Relaxed structures: Fm-3m Cs2PtCl6(110) on I-42d AgInSe2(110)

2 cells of Cs2PtCl6(110) on 3 of AgInSe2(110), with [1-10] along [1-11]; the film is strained by +4.5% and +0.5% in the plane and −1.2% along its normal. The learned potential PET-MAD placed the film on the substrate, for up to three pairs of terminations. DFT then relaxed up to 6 Å on each side of the interface, with the rest of the substrate held and the rest of the film rigid, and the same atoms of each slab alone.

The interface (33 Ag, 72 Cl, 24 Cs, 33 In, 12 Pt and 66 Se atoms), relaxed in r2SCAN+rVV10:
240
Lattice="7.312 0 0 0.7846 20.9423 0 0 0 60.48" pbc="T T F"
Se 2.698 6.185 7.543
Se 0.522 13.165 7.543
Se 5.658 20.146 7.543
Se 7.332 2.693 8.092
Se 5.156 9.674 8.092
Se 2.981 16.654 8.092
In 6.842 0.235 8.673
Ag 2.326 3.939 8.717
In 4.666 7.216 8.673
Ag 7.462 10.92 8.717
In 2.49 14.196 8.673
Ag 5.286 17.901 8.717
Ag 1.826 6.789 9.921
Ag 6.963 13.77 9.921
Ag 4.787 20.751 9.921
In 6.206 3.61 10.224
Se 6.456 6.192 10.216
In 4.03 10.591 10.224
Se 4.28 13.173 10.216
In 1.854 17.572 10.224
Se 2.104 20.154 10.216
Se 3.831 2.529 10.299
Se 1.655 9.51 10.299
Se 6.791 16.491 10.299
Se 7.407 2.654 12.347
Se 5.231 9.635 12.347
Se 3.055 16.616 12.347
Ag 7.294 0.004 12.371
In 2.56 3.462 12.368
Se 2.64 6.073 12.362
Ag 5.119 6.985 12.371
In 7.696 10.443 12.368
Se 7.776 13.054 12.362
Ag 2.943 13.966 12.371
In 5.521 17.423 12.368
Se 5.6 20.034 12.362
In 3.656 0 14.532
Se 3.74 2.599 14.509
Ag 6.224 3.49 14.532
In 1.48 6.981 14.532
Se 1.565 9.58 14.509
Ag 4.048 10.471 14.532
In 6.616 13.961 14.532
Se 6.701 16.561 14.509
Ag 1.873 17.452 14.532
Se 6.336 6.127 14.555
Se 4.16 13.107 14.555
Se 1.984 20.088 14.555
In 0 0 16.698
Se 7.396 2.599 16.722
Ag 2.568 3.49 16.698
Se 2.68 6.127 16.676
In 5.136 6.981 16.698
Se 5.221 9.58 16.722
Ag 0.392 10.471 16.698
Se 0.504 13.107 16.676
In 2.96 13.961 16.698
Se 3.045 16.561 16.722
Ag 5.528 17.452 16.698
Se 5.64 20.088 16.676
Se 6.308 6.09 18.842
Se 4.133 13.07 18.842
Se 1.957 20.051 18.842
Ag 3.656 0 18.865
Se 3.768 2.636 18.888
In 6.224 3.49 18.865
Ag 1.48 6.981 18.865
Se 1.592 9.617 18.888
In 4.048 10.471 18.865
Ag 6.616 13.961 18.865
Se 6.728 16.598 18.888
In 1.873 17.452 18.865
Ag 0 0 21.032
Se 0.112 2.636 21.009
In 2.568 3.49 21.032
Ag 5.136 6.981 21.032
Se 5.248 9.617 21.009
In 0.392 10.471 21.032
Ag 2.96 13.961 21.032
Se 3.072 16.598 21.009
In 5.528 17.452 21.032
Se 2.653 6.09 21.055
Se 7.789 13.07 21.055
Se 5.613 20.051 21.055
In 3.656 0 23.198
Se 3.74 2.599 23.176
Ag 6.224 3.49 23.198
Se 6.336 6.127 23.222
In 1.48 6.981 23.198
Se 1.565 9.58 23.176
Ag 4.048 10.471 23.198
Se 4.16 13.107 23.222
In 6.616 13.961 23.198
Se 6.701 16.561 23.176
Ag 1.873 17.452 23.198
Se 1.984 20.088 23.222
Se 2.743 6.049 25.296
Se 0.509 13.146 25.343
In 2.971 13.993 25.343
In 0.03 0.025 25.363
Se 7.405 2.618 25.367
In 5.176 6.985 25.372
Se 5.21 9.584 25.377
Ag 7.688 10.521 25.355
Se 3.038 16.584 25.413
Ag 5.545 17.492 25.373
Se 5.646 20.146 25.409
Ag 2.627 3.376 25.463
Se 1.581 9.338 27.393
Se 4.155 13.018 27.433
Se 2.136 20.037 27.418
In 6.199 3.509 27.507
Se 6.439 6.097 27.467
In 3.927 10.423 27.494
In 1.796 17.445 27.545
Se 6.677 16.495 27.578
Se 3.794 2.529 27.666
Ag 1.856 6.602 27.686
Ag 6.679 13.745 27.672
Ag 4.786 20.756 27.904
In 7.354 10.769 28.845
Ag 4.608 7.087 29.01
Ag 7.644 20.927 29.023
In 5.223 17.896 29.168
Ag 2.874 14.199 29.36
Se 0.131 2.563 29.543
In 2.414 3.8 29.459
Se 5.177 9.653 29.626
Se 0.572 12.996 29.8
Se 2.977 16.78 29.756
Se 2.498 6.211 30.144
Se 5.619 20.087 30.301
Cl 2.206 2.899 32.036
Cl 5.484 3.02 31.968
Cl 5.888 13.609 32.034
Cl 2.657 13.632 32.092
Cs 0.116 0.522 33.607
Cl 3.873 5.369 33.608
Cs 0.246 5.574 33.568
Cs 0.664 16.077 33.634
Cl 3.88 0.692 33.698
Pt 3.881 3.03 33.657
Cs 0.574 11.219 33.661
Cl 4.267 11.32 33.727
Pt 4.296 13.665 33.727
Cl 4.321 16.007 33.66
Cl 2.176 3.069 35.317
Cl 5.546 3.081 35.29
Cl 2.591 13.683 35.406
Cl 5.991 13.657 35.368
Cl 2.037 8.335 35.461
Cl 6.055 8.38 35.462
Cl 2.436 18.799 35.474
Cl 6.443 18.842 35.472
Cl 0.041 0.226 37.127
Cs 3.969 5.756 37.127
Cl 0.342 6.014 37.114
Pt 0.39 8.354 37.123
Cl 0.437 10.691 37.137
Cl 0.74 16.491 37.138
Pt 0.783 18.827 37.129
Cs 3.717 0.465 37.168
Cs 4.124 10.979 37.154
Cs 4.376 16.238 37.155
Cl 2.054 8.334 38.777
Cl 6.04 8.378 38.778
Cl 2.446 18.805 38.777
Cl 6.432 18.849 38.778
Cl 2.187 3.143 39.028
Cl 5.513 3.098 39.029
Cl 2.58 13.614 39.028
Cl 5.906 13.569 39.029
Cs 0.112 0.516 40.678
Cl 3.79 0.778 40.675
Pt 3.85 3.12 40.676
Cl 3.912 5.462 40.677
Cs 0.277 5.724 40.674
Cs 0.504 10.988 40.678
Cl 4.182 11.249 40.675
Pt 4.242 13.591 40.676
Cl 4.304 15.933 40.677
Cs 0.669 16.195 40.674
Cl 2.188 3.143 42.324
Cl 5.514 3.098 42.323
Cl 2.58 13.614 42.324
Cl 5.906 13.569 42.323
Cl 2.054 8.334 42.575
Cl 6.039 8.378 42.574
Cl 2.446 18.805 42.575
Cl 6.432 18.849 42.574
Cl 0.059 0.227 44.223
Cs 3.737 0.488 44.22
Cs 3.964 5.752 44.225
Cl 0.33 6.014 44.221
Pt 0.39 8.356 44.222
Cl 0.452 10.698 44.223
Cs 4.129 10.96 44.22
Cs 4.356 16.223 44.225
Cl 0.723 16.485 44.221
Pt 0.783 18.827 44.222
Cl 2.054 8.334 45.869
Cl 6.04 8.378 45.87
Cl 2.446 18.805 45.869
Cl 6.432 18.849 45.87
Cl 2.187 3.143 46.121
Cl 5.513 3.098 46.121
Cl 2.58 13.614 46.121
Cl 5.906 13.569 46.121
Cs 0.273 5.732 47.749
Cs 0.665 16.203 47.749
Cs 0.12 0.508 47.753
Cl 3.801 0.782 47.766
Pt 3.851 3.121 47.774
Cl 3.9 5.461 47.772
Cs 0.513 10.979 47.753
Cl 4.193 11.253 47.766
Pt 4.244 13.593 47.774
Cl 4.292 15.932 47.772
Cl 2.202 3.143 49.441
Cl 5.498 3.092 49.442
Cl 2.594 13.614 49.441
Cl 5.89 13.563 49.442
Cl 2.052 8.341 49.617
Cl 6.041 8.364 49.61
Cl 2.444 18.812 49.617
Cl 6.433 18.836 49.61
Cl 0.009 0.223 51.293
Cs 3.686 0.335 51.264
Cs 4.02 5.903 51.272
Cl 0.375 6.011 51.29
Pt 0.389 8.353 51.281
Cl 0.401 10.694 51.293
Cs 4.079 10.807 51.264
Cs 4.413 16.374 51.272
Cl 0.768 16.482 51.29
Pt 0.781 18.824 51.281
Cl 2.05 8.35 52.917
Cl 6.034 8.355 52.912
Cl 2.443 18.821 52.917
Cl 6.427 18.826 52.912

The strained slab of Fm-3m Cs2PtCl6(110) alone (72 Cl, 24 Cs and 12 Pt atoms), relaxed in r2SCAN+rVV10:
108
Lattice="7.312 0 0 0.7846 20.9423 0 0 0 34.56" pbc="T T F"
Cl 2.191 3.13 6.835
Cl 5.501 3.118 6.835
Cl 2.586 13.602 6.836
Cl 5.895 13.592 6.835
Cs 0.168 0.69 8.472
Cl 3.83 0.784 8.467
Pt 3.846 3.124 8.467
Cl 3.863 5.463 8.466
Cs 0.215 5.561 8.471
Cs 0.562 11.163 8.472
Cl 4.225 11.257 8.466
Pt 4.241 13.596 8.467
Cl 4.257 15.935 8.467
Cs 0.609 16.032 8.472
Cl 2.182 3.138 10.133
Cl 5.51 3.111 10.133
Cl 2.577 13.61 10.134
Cl 5.905 13.584 10.133
Cl 2.034 8.336 10.299
Cl 6.047 8.383 10.299
Cl 2.426 18.807 10.299
Cl 6.44 18.854 10.299
Cl 0.038 0.227 11.964
Cs 3.722 0.489 11.973
Cs 3.969 5.758 11.973
Cl 0.339 6.021 11.962
Pt 0.385 8.36 11.959
Cl 0.43 10.698 11.964
Cs 4.114 10.96 11.973
Cs 4.364 16.23 11.973
Cl 0.732 16.492 11.962
Pt 0.777 18.831 11.959
Cl 2.048 8.336 13.609
Cl 6.034 8.381 13.61
Cl 2.44 18.807 13.609
Cl 6.426 18.852 13.61
Cl 2.181 3.145 13.86
Cl 5.508 3.1 13.861
Cl 2.574 13.616 13.86
Cl 5.9 13.572 13.861
Cs 0.106 0.519 15.51
Cl 3.784 0.78 15.507
Pt 3.844 3.122 15.508
Cl 3.906 5.464 15.509
Cs 0.271 5.726 15.506
Cs 0.498 10.99 15.51
Cl 4.176 11.252 15.507
Pt 4.236 13.593 15.508
Cl 4.298 15.935 15.509
Cs 0.664 16.197 15.506
Cl 2.182 3.145 17.156
Cl 5.508 3.1 17.155
Cl 2.574 13.616 17.156
Cl 5.9 13.572 17.155
Cl 2.048 8.336 17.407
Cl 6.034 8.381 17.406
Cl 2.44 18.807 17.407
Cl 6.426 18.852 17.406
Cl 0.054 0.229 19.055
Cs 3.731 0.491 19.052
Cs 3.958 5.754 19.057
Cl 0.324 6.016 19.053
Pt 0.384 8.358 19.054
Cl 0.446 10.7 19.055
Cs 4.123 10.962 19.052
Cs 4.35 16.226 19.057
Cl 0.717 16.487 19.053
Pt 0.777 18.829 19.054
Cl 2.048 8.336 20.701
Cl 6.034 8.381 20.702
Cl 2.44 18.807 20.701
Cl 6.426 18.852 20.702
Cl 2.181 3.145 20.953
Cl 5.508 3.1 20.953
Cl 2.574 13.616 20.953
Cl 5.9 13.572 20.953
Cs 0.114 0.511 22.585
Cl 3.795 0.785 22.599
Pt 3.845 3.124 22.606
Cl 3.894 5.463 22.604
Cs 0.267 5.734 22.581
Cs 0.507 10.982 22.585
Cl 4.187 11.256 22.599
Pt 4.238 13.595 22.606
Cl 4.286 15.934 22.604
Cs 0.659 16.205 22.581
Cl 2.196 3.145 24.273
Cl 5.492 3.095 24.274
Cl 2.588 13.616 24.273
Cl 5.884 13.566 24.274
Cl 2.046 8.344 24.449
Cl 6.035 8.367 24.442
Cl 2.438 18.815 24.449
Cl 6.428 18.838 24.442
Cl 7.315 0.225 26.125
Cs 3.68 0.338 26.096
Cs 4.014 5.905 26.104
Cl 0.369 6.014 26.122
Pt 0.383 8.355 26.113
Cl 7.707 10.696 26.125
Cs 4.073 10.809 26.096
Cs 4.407 16.376 26.104
Cl 0.762 16.485 26.122
Pt 0.776 18.826 26.113
Cl 2.044 8.353 27.749
Cl 6.028 8.357 27.744
Cl 2.437 18.824 27.749
Cl 6.421 18.828 27.744
